Relaxed structures from a DFT study of these cases:
- an O vacancy with added 2 H near the interface of amorphous HfO2 on amorphous InGa3Zn2O8
- an O vacancy near the interface of amorphous HfO2 on amorphous InGa3Zn2O8

They can include metastable forms and reference structures, such as a clean host or a free molecule. Learned potentials proposed many of the starting structures, and made any amorphous part.

A periodic cell (Ga30H2Hf40In10O159Zn20), relaxed in r2SCAN:
261
Lattice="11 0 0 0 11 0 0 0 25.96" pbc="T T T"
Ga 0.878 4.821 0.217
O 0.627 1.298 0.331
Ga 1.835 9.319 0.542
O 4.299 10.976 0.63
O 4.527 5.718 0.7
O 0.637 7.948 0.75
O 10.284 5.802 0.939
O 3.485 8.448 0.887
Zn 4.779 1.876 0.988
In 9.706 2.442 1.065
O 7.697 9.95 1.321
Zn 7.287 0.847 1.732
O 1.849 5.49 1.688
O 7.185 5.869 1.696
Zn 7.1 7.966 1.785
In 9.786 9.827 1.832
O 1.022 10.334 1.893
Ga 1.389 1.287 2.09
O 3.149 2.013 2.134
O 6.237 2.609 2.119
Zn 5.746 4.559 2.119
Ga 4.516 9.77 2.079
O 0.575 3.036 2.323
Ga 0.517 6.765 2.269
O 9.081 7.779 2.293
O 9.33 0.871 2.446
O 8.885 3.722 2.533
Ga 8.901 5.604 2.523
In 3.473 6.764 2.458
Zn 2.65 3.82 2.682
O 5.245 8.074 2.827
O 5.763 0.054 2.972
O 1.706 7.868 3.14
O 4.247 4.894 3.352
O 3.335 10.166 3.44
Zn 7.577 2.831 3.638
O 10.593 5.791 3.552
Zn 4.043 1.006 3.681
Ga 1.496 9.68 3.71
Ga 0.16 4.054 3.848
O 1.173 0.774 4.009
O 10.308 9.654 3.976
O 8.164 6.074 4.258
In 10.083 0.807 4.491
O 1.894 4.231 4.533
In 9.065 7.962 4.478
Ga 6.739 10.67 4.47
Ga 5.462 7.903 4.683
O 7.11 8.903 4.664
O 3.458 6.888 4.837
O 8.004 1.019 4.905
O 10.203 2.979 4.998
O 6.593 3.583 5.067
Ga 3.452 5.039 5.132
O 3.706 2.013 5.217
Ga 7.208 5.21 5.526
O 1.611 9.351 5.57
O 5.894 6.463 5.703
O 5.889 0.24 6.003
In 1.905 1.335 5.971
Zn 5.072 2.93 6.15
Ga 2.733 8.032 6.062
O 4.545 8.715 6.297
O 10.825 0.379 6.534
O 9.686 7.955 6.472
Zn 10.995 9.361 6.639
Ga 7.471 1.156 6.75
Ga 10.398 3.419 6.768
O 4.061 4.559 6.819
Ga 4.711 10.396 7.1
O 10.508 5.189 7.225
O 1.056 2.767 7.263
O 7.925 5.206 7.252
O 3.026 0.101 7.372
Zn 5.586 7.269 7.375
O 6.302 2.344 7.572
O 9.073 2.339 7.59
Ga 9.143 6.599 7.591
O 1.979 7.44 7.642
O 8.31 10.787 7.789
Zn 0.974 5.817 8.141
Ga 9.949 0.64 8.21
O 7.363 7.612 8.283
O 5.744 10.298 8.631
In 7.665 3.658 8.679
Ga 4.159 4.705 8.731
O 0.324 9.879 8.654
Ga 7.442 9.422 8.774
Ga 2.138 10.431 8.844
O 4.494 6.728 8.886
Zn 1.691 2.699 8.996
Zn 5.422 1.611 9.143
O 3.719 2.91 9.11
O 10.122 6.923 9.242
Ga 2.776 7.451 9.367
O 5.957 4.668 9.538
O 2.337 5.503 9.532
O 3.374 9.23 9.509
O 1.897 0.845 9.964
Ga 10.703 8.699 9.988
O 9.882 1.046 10.077
O 7.09 2.182 10.135
In 6.314 6.662 10.057
O 8.896 9.321 10.139
O 8.779 4.245 10.525
O 6.404 8.772 10.528
Ga 4.823 9.905 10.543
O 1.315 7.86 10.584
O 4.782 0.717 10.687
Ga 9.516 5.934 10.728
O 1.128 3.227 10.769
Ga 8.254 1.068 10.964
In 3.321 2.1 11.119
Zn 0.475 0.491 11.164
Ga 1.844 4.932 11.339
H 8.348 6.819 11.342
O 3.53 4.144 11.636
Ga 7.843 9.178 11.643
Zn 7.249 3.553 11.668
O 10.977 5.406 11.693
O 0.058 9.641 11.832
In 10.351 3.141 12.05
O 5.576 6.495 11.975
O 7.422 10.891 12.154
O 4.426 9.334 12.273
O 8.443 2.13 12.518
Ga 4.842 4.961 12.539
Ga 1.164 8.112 12.468
O 2.117 6.394 12.779
O 3 1.137 12.917
O 0.156 1.305 12.944
O 6.048 3.702 13.121
Zn 5.599 8.062 13.099
O 7.636 8.349 13.273
O 1.236 3.782 13.372
Zn 10.37 10.499 13.423
O 10.661 7.484 13.457
Zn 3.436 10.322 13.502
O 9.6 4.285 13.733
Hf 0.203 5.53 13.848
H 7.782 9.059 13.928
O 2.166 8.694 14.019
Hf 7.361 1.005 14.053
Hf 1.798 2.081 14.152
O 4.244 5.286 14.293
Hf 3.129 6.926 14.643
O 8.783 10.749 14.583
O 4.931 7.89 14.894
O 5.684 1.858 14.986
Zn 9.675 7.832 15.042
Hf 5.245 3.804 15.218
O 0.17 10.381 15.171
O 6.154 10.448 15.199
O 8.524 2.178 15.315
O 1.619 5.724 15.312
O 3.003 10.911 15.349
O 3.151 2.943 15.494
O 6.988 4.935 15.621
O 10.05 5.9 15.649
Hf 8.842 4.204 15.665
O 0.688 1.832 15.836
Hf 9.926 0.81 16.07
O 8.086 8.09 16.054
Hf 1.623 9.468 16.116
Hf 4.729 0.527 16.3
Hf 6.158 8.703 16.355
O 2.667 7.661 16.568
O 10.922 8.072 16.721
O 0.022 4.012 16.971
Hf 0.67 6.145 17.073
Hf 1.878 2.965 17.197
O 5.279 3.93 17.213
O 4.659 9.698 17.37
O 9.838 10.389 17.539
O 8.432 4.272 17.646
O 5.473 7.131 17.555
O 6.028 1.09 17.739
O 9.585 1.835 17.841
O 3.512 1.733 17.857
Hf 6.758 5.497 17.86
Hf 8.999 8.503 17.887
O 2.053 10.135 17.881
O 2.185 4.832 18.001
O 7.234 9.512 18.095
Hf 3.652 8.017 18.409
O 1.058 1.76 18.661
O 8.167 6.782 18.663
Hf 10.072 3.629 18.818
Hf 5.264 2.739 18.886
O 10.735 5.731 18.862
O 1.667 7.504 18.993
Hf 10.186 0.462 19.229
Hf 2.691 0.458 19.353
Hf 6.569 10.997 19.418
O 6.108 4.657 19.523
O 3.849 6.389 19.649
O 10.114 8.366 19.578
O 6.986 2.063 19.846
Hf 1.794 5.605 19.927
O 4.675 0.907 20.027
O 3.473 9.396 19.978
O 8.843 4.479 20.184
O 0.824 10.707 20.186
O 8.495 10.778 20.157
O 0.732 3.903 20.287
O 4.144 3.403 20.448
Hf 9.453 6.421 20.437
O 9.871 2.081 20.453
Hf 0.903 8.713 20.553
O 2.366 1.578 21.14
O 6.237 9.781 21.054
Hf 4.743 5.283 21.214
Hf 7.651 3.271 21.317
O 0.403 6.725 21.268
O 8.09 7.648 21.314
Hf 0.568 2.316 21.526
O 2.669 5.561 21.744
Hf 4.412 9.018 21.857
Hf 8.21 9.583 21.867
O 6.638 4.872 22.026
O 5.33 7.16 21.989
O 10.348 9.421 21.967
Hf 4.201 1.992 22.05
O 2.323 8.394 22.07
O 9.135 5.626 22.405
O 6.225 2.123 22.489
O 4.196 10.932 22.503
O 4.247 3.965 22.916
Hf 7.275 6.639 22.947
O 8.699 2.808 22.972
O 0.474 3.487 23.115
Hf 1.656 6.727 23.091
O 0.457 0.929 23.21
O 7.327 8.651 23.528
O 8.754 10.736 23.509
Hf 10.752 10.136 23.79
Hf 9.641 4.394 23.923
O 3.18 1.689 24.017
O 0.362 8.166 23.957
O 4.312 8.891 23.99
Hf 7.1 2.164 24.403
O 3.142 6.353 24.38
O 0.339 5.762 24.507
O 5.838 5.949 24.458
Hf 3.93 10.825 24.547
O 6.078 0.263 24.627
Hf 1.272 2.184 24.649
O 8.56 6.409 24.686
Hf 4.159 4.472 24.82
O 1.915 10.239 24.916
O 8.055 3.848 25.141
Hf 7.537 9.97 25.169
O 5.428 2.968 25.377
Hf 10.219 7.332 25.403
Hf 4.678 7.441 25.363
O 10.692 3.474 25.514
O 2.344 3.812 25.469
O 9.654 9.38 25.526
Zn 7.213 5.431 25.818
O 8.198 1.195 25.851
O 6.334 8.373 25.939

A periodic cell (Ga30H2Hf40In10O159Zn20), relaxed in r2SCAN:
261
Lattice="11 0 0 0 11 0 0 0 25.96" pbc="T T T"
Ga 0.883 4.825 0.204
O 0.665 1.314 0.34
Ga 1.841 9.322 0.528
O 4.271 10.992 0.637
O 4.535 5.717 0.723
O 0.639 7.954 0.73
O 3.484 8.443 0.896
Zn 4.796 1.876 0.983
O 10.293 5.782 0.954
In 9.736 2.437 1.065
O 7.709 9.941 1.329
Zn 7.3 0.863 1.68
O 1.853 5.482 1.698
O 7.21 5.872 1.714
Zn 7.142 7.961 1.787
In 9.807 9.822 1.804
O 1.039 10.342 1.89
Ga 1.415 1.277 2.091
O 6.238 2.619 2.121
Zn 5.732 4.577 2.102
Ga 4.511 9.756 2.054
O 3.184 2.002 2.199
O 0.593 3.014 2.336
Ga 0.501 6.76 2.251
O 9.167 7.752 2.275
O 9.366 0.85 2.426
O 8.894 3.694 2.541
Ga 8.926 5.562 2.528
In 3.466 6.767 2.509
Zn 2.663 3.836 2.63
O 5.238 8.067 2.826
O 5.772 0.052 2.944
O 1.688 7.867 3.117
O 4.24 4.886 3.37
O 3.334 10.132 3.425
Zn 7.565 2.843 3.641
O 10.647 5.75 3.581
Zn 4.034 0.967 3.665
Ga 1.49 9.658 3.705
Ga 0.229 4.014 3.883
O 1.217 0.767 4.037
O 10.351 9.65 3.952
O 8.198 6.051 4.272
Ga 6.916 10.689 4.322
In 10.126 0.807 4.46
In 9.194 7.904 4.453
O 7.271 8.903 4.463
O 1.983 3.958 4.581
Ga 5.606 8.024 4.639
O 8.078 1.101 4.85
O 3.231 6.758 4.9
O 10.251 2.96 5.028
O 6.519 3.612 5.038
Ga 3.429 4.979 5.159
O 3.92 1.358 5.546
Ga 7.152 5.239 5.508
O 1.596 9.34 5.574
O 5.859 6.539 5.658
O 6.181 0.034 5.949
In 1.832 1.207 6.046
Zn 5.07 2.86 6.124
Ga 2.721 8.017 6.077
O 4.509 8.807 6.078
O 9.713 7.918 6.478
O 10.76 0.317 6.559
Ga 4.542 10.66 6.609
Ga 7.544 1.106 6.727
Zn 0.023 9.322 6.707
Ga 10.43 3.385 6.799
O 4.08 4.43 6.819
O 7.914 5.182 7.223
O 1.06 2.676 7.318
O 10.547 5.153 7.264
Zn 5.559 7.395 7.321
O 6.3 2.241 7.536
O 2.917 10.957 7.455
O 9.079 2.297 7.586
Ga 9.158 6.549 7.569
O 2.01 7.513 7.731
O 8.271 10.781 7.913
Zn 0.958 5.888 8.233
Ga 9.945 0.597 8.267
O 7.332 7.601 8.279
O 5.594 10.154 8.265
In 7.643 3.602 8.633
Ga 4.182 4.658 8.743
H 4.882 9.666 8.731
O 0.333 9.857 8.72
O 4.523 6.698 8.803
Ga 7.42 9.389 8.81
Zn 1.728 2.631 9.043
Ga 2.178 10.311 8.985
Zn 5.376 1.574 9.118
O 3.749 2.854 9.163
O 10.165 6.88 9.225
Ga 2.842 7.395 9.446
O 5.983 4.648 9.577
O 2.378 5.475 9.592
O 3.51 9.182 9.697
O 1.93 0.772 10.044
Ga 10.704 8.669 10.042
O 9.848 1 10.114
O 7.061 2.104 10.1
In 6.298 6.686 10.068
O 8.896 9.195 10.181
O 8.85 4.122 10.436
O 6.384 8.925 10.465
Ga 9.518 5.835 10.647
O 1.347 7.874 10.608
O 4.807 0.64 10.678
O 1.113 3.17 10.782
Ga 4.792 9.864 10.95
Ga 8.223 1.034 11.018
H 8.159 6.599 11.075
Zn 0.446 0.469 11.187
In 3.33 2.004 11.208
Ga 1.837 4.834 11.413
Zn 7.19 3.534 11.541
O 3.544 4.049 11.682
O 10.942 5.368 11.696
Ga 7.867 9.084 11.715
O 5.18 6.709 11.826
O 0.068 9.626 11.88
In 10.267 3.15 12.033
O 7.531 10.809 12.244
O 8.33 2.157 12.525
Ga 4.746 5.095 12.489
Ga 1.15 8.082 12.505
O 4.629 9.374 12.639
O 2.113 6.369 12.81
O 0.03 1.331 12.893
O 2.898 0.981 12.975
O 6.239 4.17 13.001
O 7.702 7.982 13.106
O 1.321 3.793 13.339
Zn 5.784 7.941 13.284
O 10.618 7.456 13.436
Zn 10.409 10.431 13.504
O 9.724 4.215 13.82
Zn 3.447 10.257 13.757
Hf 0.248 5.556 13.877
Hf 7.407 0.905 14.139
Hf 1.636 2.032 14.105
O 2.132 8.662 14.069
O 4.281 5.301 14.328
Zn 8.995 7.562 14.537
O 5.742 2.079 14.74
Hf 3.176 6.968 14.723
O 8.903 10.714 14.71
O 4.963 7.927 15.012
Hf 5.676 4.067 15.068
O 0.489 10.719 15.101
O 6.121 10.653 15.299
O 8.508 2.176 15.358
O 1.662 5.719 15.363
O 3.101 2.545 15.512
O 7.277 5.111 15.606
O 10.064 5.988 15.62
O 3.272 10.643 15.624
O 0.508 2.124 15.783
Hf 9.094 4.155 15.804
Hf 9.965 0.855 16.111
O 7.977 8.026 16.074
Hf 4.613 1.032 16.154
Hf 1.555 9.46 16.22
Hf 6.158 8.908 16.473
O 2.731 7.703 16.617
O 0 8.108 16.733
O 10.948 4.107 17.02
O 5.386 3.956 17.055
Hf 0.681 6.202 17.094
Hf 1.846 2.993 17.178
O 10.099 10.392 17.511
O 5.961 1.215 17.638
O 5.497 7.203 17.582
O 8.418 4.263 17.713
Hf 9.135 8.503 17.749
Hf 6.824 5.619 17.834
O 9.537 1.831 17.887
O 3.498 1.867 17.906
O 2.177 4.838 18.009
O 4.926 9.731 17.96
O 7.479 9.685 17.954
O 2.109 10.093 17.959
Hf 3.689 8.079 18.47
O 1.05 1.793 18.593
O 8.245 6.847 18.638
Hf 5.281 2.841 18.835
Hf 10.051 3.646 18.89
O 10.745 5.757 18.893
O 1.661 7.506 18.99
Hf 10.076 0.422 19.271
Hf 6.412 10.946 19.264
Hf 2.672 0.506 19.354
O 6.067 4.764 19.446
O 10.142 8.442 19.543
O 3.84 6.449 19.694
O 6.925 2.091 19.809
Hf 1.785 5.622 19.937
O 4.633 0.937 20.01
O 3.256 9.415 20.115
O 8.37 10.813 20.143
O 8.839 4.529 20.236
O 0.772 10.799 20.211
O 0.72 3.907 20.31
O 4.172 3.44 20.442
Hf 9.473 6.493 20.441
O 9.837 2.097 20.468
Hf 0.973 8.773 20.527
O 6.151 9.744 20.962
O 2.361 1.618 21.146
Hf 4.746 5.31 21.209
Hf 7.644 3.242 21.296
O 0.419 6.784 21.258
O 8.054 7.67 21.294
Hf 0.548 2.301 21.533
O 2.658 5.571 21.757
Hf 8.129 9.609 21.819
Hf 4.375 9.028 21.884
O 10.285 9.461 21.927
Hf 4.212 2.007 22.019
O 6.653 4.879 21.989
O 5.313 7.166 22.023
O 2.286 8.423 22.164
O 9.16 5.697 22.435
O 6.236 2.123 22.494
O 4.216 10.951 22.512
O 4.257 3.971 22.91
Hf 7.264 6.65 22.941
O 8.706 2.817 22.961
O 0.473 3.489 23.115
Hf 1.636 6.74 23.093
O 0.434 0.929 23.217
O 7.268 8.667 23.507
O 8.695 10.745 23.492
Hf 10.688 10.136 23.745
Hf 9.642 4.402 23.905
O 0.289 8.165 23.933
O 3.176 1.706 24.008
O 4.311 8.908 24.015
Hf 7.11 2.172 24.398
O 3.128 6.355 24.399
O 0.33 5.769 24.523
O 5.828 5.942 24.463
Hf 3.918 10.845 24.547
Hf 1.275 2.186 24.64
O 6.075 0.28 24.666
O 8.527 6.448 24.709
Hf 4.161 4.473 24.806
O 1.92 10.243 24.91
O 8.047 3.87 25.117
Hf 7.515 9.953 25.155
O 5.432 2.974 25.38
Hf 10.2 7.339 25.405
Hf 4.667 7.437 25.368
O 10.69 3.476 25.508
O 2.349 3.809 25.484
O 9.629 9.391 25.515
Zn 7.206 5.442 25.825
O 8.218 1.216 25.853
O 6.329 8.365 25.956

A periodic cell (Ga30H2Hf40In10O159Zn20), relaxed in r2SCAN:
261
Lattice="11 0 0 0 11 0 0 0 25.96" pbc="T T T"
Ga 0.854 4.84 0.186
O 0.618 1.326 0.378
Ga 1.798 9.351 0.548
O 4.503 5.733 0.728
O 4.273 10.982 0.661
O 0.507 8.059 0.82
O 10.258 5.827 0.943
O 3.434 8.45 0.906
Zn 4.758 1.881 0.987
In 9.725 2.432 1.088
O 7.676 9.962 1.313
Zn 7.268 0.848 1.712
O 1.816 5.505 1.671
O 7.162 5.853 1.701
Zn 7.063 7.962 1.774
In 9.771 9.811 1.809
O 1.031 10.363 1.933
Ga 1.389 1.286 2.13
O 6.209 2.61 2.135
Zn 5.697 4.564 2.078
Ga 4.484 9.769 2.094
O 3.145 2.018 2.181
Ga 0.488 6.766 2.264
O 9.012 7.776 2.317
O 0.576 3.027 2.377
O 9.322 0.855 2.465
O 8.877 3.714 2.546
Ga 8.877 5.599 2.52
In 3.449 6.763 2.452
Zn 2.613 3.836 2.688
O 5.216 8.072 2.847
O 5.749 0.053 2.992
O 1.688 7.848 3.151
O 4.223 4.897 3.366
O 3.324 10.149 3.481
Zn 7.544 2.845 3.623
O 10.569 5.786 3.552
Zn 4.027 0.999 3.709
Ga 1.478 9.653 3.728
Ga 0.146 4.058 3.884
O 10.29 9.636 3.957
O 1.156 0.745 4.066
O 8.149 6.046 4.274
In 10.067 0.773 4.502
In 9.04 7.95 4.468
Ga 6.72 10.65 4.482
O 1.882 4.261 4.551
Ga 5.43 7.877 4.699
O 7.081 8.883 4.687
O 7.999 0.978 4.929
O 3.447 6.901 4.865
O 10.217 2.936 5.012
O 6.576 3.541 5.086
Ga 3.444 5.052 5.148
O 3.666 1.933 5.29
Ga 7.186 5.176 5.528
O 1.591 9.321 5.592
O 5.859 6.416 5.694
O 5.857 0.241 5.998
In 1.883 1.198 6.028
Ga 2.741 8.033 6.114
Zn 5.04 2.89 6.173
O 4.557 8.698 6.324
O 9.723 7.899 6.419
O 10.796 0.298 6.571
Zn 0.011 9.286 6.734
Ga 7.442 1.14 6.761
Ga 10.429 3.377 6.78
O 4.046 4.521 6.82
Ga 4.714 10.381 7.124
O 10.548 5.139 7.18
O 7.927 5.178 7.244
O 1.034 2.629 7.302
Zn 5.635 7.232 7.384
O 2.992 10.972 7.413
O 6.305 2.345 7.581
O 9.072 2.318 7.579
Ga 9.119 6.589 7.556
O 2.012 7.446 7.7
O 8.283 10.769 7.761
Ga 9.903 0.611 8.213
Zn 0.9 5.879 8.23
O 7.383 7.657 8.167
O 5.746 10.379 8.632
In 7.693 3.649 8.692
Ga 4.163 4.656 8.743
O 0.336 9.765 8.718
Ga 7.418 9.414 8.791
O 4.512 6.673 8.853
Ga 2.14 10.299 8.919
Zn 1.737 2.641 9.008
O 3.731 2.86 9.124
O 10.185 6.854 9.107
Zn 5.439 1.613 9.186
Ga 2.822 7.388 9.439
O 5.951 4.617 9.523
O 2.353 5.452 9.56
O 3.432 9.174 9.608
O 1.913 0.766 9.958
O 9.886 1.016 10.041
O 7.158 2.133 10.114
In 6.249 6.638 10.145
Ga 10.65 8.589 10.1
O 8.886 9.348 10.088
O 8.902 4.248 10.495
O 6.425 8.805 10.468
O 1.343 7.801 10.617
Ga 4.869 9.912 10.633
Ga 9.596 6.019 10.742
O 4.819 0.735 10.753
O 1.169 3.132 10.774
H 7.903 6.443 10.802
Ga 8.298 1.029 11.017
Zn 0.464 0.443 11.138
In 3.271 2 11.198
Ga 1.865 4.824 11.385
H 9.764 7.496 11.435
Zn 7.291 3.572 11.58
O 3.551 4.031 11.676
O 0.026 5.298 11.726
Ga 7.912 9.036 11.652
O 5.035 6.689 11.847
O 0.112 9.621 11.878
In 10.31 3.186 12.04
O 7.633 10.779 12.214
O 4.658 9.44 12.392
O 8.37 2.156 12.524
Ga 4.726 5.066 12.531
Ga 1.183 8.057 12.505
O 10.989 1.31 12.82
O 2.152 6.329 12.841
O 2.832 0.934 12.931
O 6.268 4.192 12.99
Zn 5.743 8.032 13.148
O 7.698 7.963 13.068
O 1.315 3.704 13.383
Zn 10.424 10.425 13.482
O 10.737 7.454 13.574
Zn 3.536 10.235 13.624
O 9.722 4.241 13.831
Hf 0.313 5.52 13.903
O 2.201 8.655 14.034
Hf 7.423 0.879 14.111
Hf 1.577 1.916 14.118
O 4.312 5.248 14.382
Zn 9.002 7.534 14.483
O 5.739 2.065 14.711
Hf 3.224 6.947 14.71
O 8.938 10.707 14.697
O 5 7.941 14.932
Hf 5.767 4.055 15.058
O 0.565 10.812 15.06
O 6.161 10.642 15.27
O 8.479 2.164 15.356
O 1.716 5.688 15.398
O 3.043 2.439 15.51
O 3.352 10.585 15.529
O 7.347 5.105 15.622
O 10.111 5.964 15.659
O 0.407 2.2 15.774
Hf 9.16 4.125 15.826
O 8.008 8.014 16.041
Hf 9.951 0.861 16.11
Hf 4.61 1.019 16.118
Hf 1.614 9.473 16.146
Hf 6.184 8.885 16.423
O 2.77 7.712 16.595
O 0.046 8.133 16.712
O 5.422 3.944 17.039
O 10.975 4.122 17.074
Hf 0.707 6.22 17.095
Hf 1.839 3 17.159
O 5.517 7.184 17.536
O 10.11 10.392 17.495
O 5.957 1.204 17.617
O 8.445 4.257 17.733
Hf 9.16 8.498 17.712
Hf 6.852 5.605 17.823
O 9.528 1.831 17.891
O 3.507 1.882 17.897
O 4.957 9.707 17.94
O 7.5 9.676 17.917
O 2.152 10.132 17.885
O 2.204 4.828 18.027
Hf 3.715 8.072 18.443
O 1.054 1.801 18.575
O 8.262 6.849 18.629
Hf 5.281 2.834 18.816
Hf 10.066 3.643 18.909
O 10.766 5.768 18.913
O 1.676 7.511 18.975
Hf 6.408 10.929 19.221
Hf 10.067 0.411 19.259
Hf 2.674 0.512 19.324
O 6.087 4.753 19.444
O 10.147 8.447 19.529
O 3.859 6.451 19.678
O 6.921 2.088 19.799
Hf 1.79 5.619 19.927
O 4.63 0.933 19.995
O 3.253 9.416 20.089
O 8.357 10.806 20.123
O 0.777 10.788 20.177
O 0.731 3.907 20.336
O 8.859 4.534 20.267
O 4.179 3.441 20.436
Hf 9.471 6.51 20.437
O 9.857 2.081 20.464
Hf 0.98 8.772 20.504
O 6.134 9.744 20.935
O 2.359 1.607 21.14
Hf 4.744 5.317 21.194
Hf 7.615 3.256 21.28
O 0.412 6.798 21.263
O 8.046 7.683 21.297
Hf 0.553 2.292 21.537
O 2.662 5.595 21.751
Hf 8.1 9.626 21.806
Hf 4.364 9.043 21.867
O 10.261 9.472 21.926
Hf 4.206 2.008 22.005
O 6.642 4.897 21.992
O 5.293 7.179 22.018
O 2.279 8.441 22.152
O 6.224 2.138 22.498
O 9.147 5.73 22.469
O 4.218 10.96 22.52
O 8.701 2.812 22.933
O 4.238 3.969 22.906
Hf 7.239 6.676 22.942
O 0.472 3.477 23.131
Hf 1.623 6.763 23.078
O 0.421 0.931 23.229
O 7.197 8.704 23.484
O 8.66 10.762 23.487
Hf 10.652 10.149 23.737
Hf 9.649 4.38 23.867
O 3.161 1.712 24.021
O 0.312 8.199 23.961
O 4.27 8.919 24.014
Hf 7.097 2.198 24.4
O 3.092 6.356 24.405
O 0.305 5.787 24.513
O 5.785 5.958 24.46
Hf 3.913 10.857 24.557
O 6.058 0.308 24.683
Hf 1.26 2.173 24.667
O 8.461 6.575 24.732
Hf 4.133 4.475 24.792
O 1.91 10.288 24.948
O 8.018 3.929 25.05
Hf 7.484 9.956 25.145
O 5.414 2.996 25.401
Hf 4.625 7.449 25.354
Hf 10.177 7.352 25.392
O 10.66 3.49 25.522
O 2.321 3.815 25.478
O 9.588 9.413 25.504
Zn 7.189 5.479 25.803
O 8.198 1.277 25.879
O 6.278 8.384 25.957
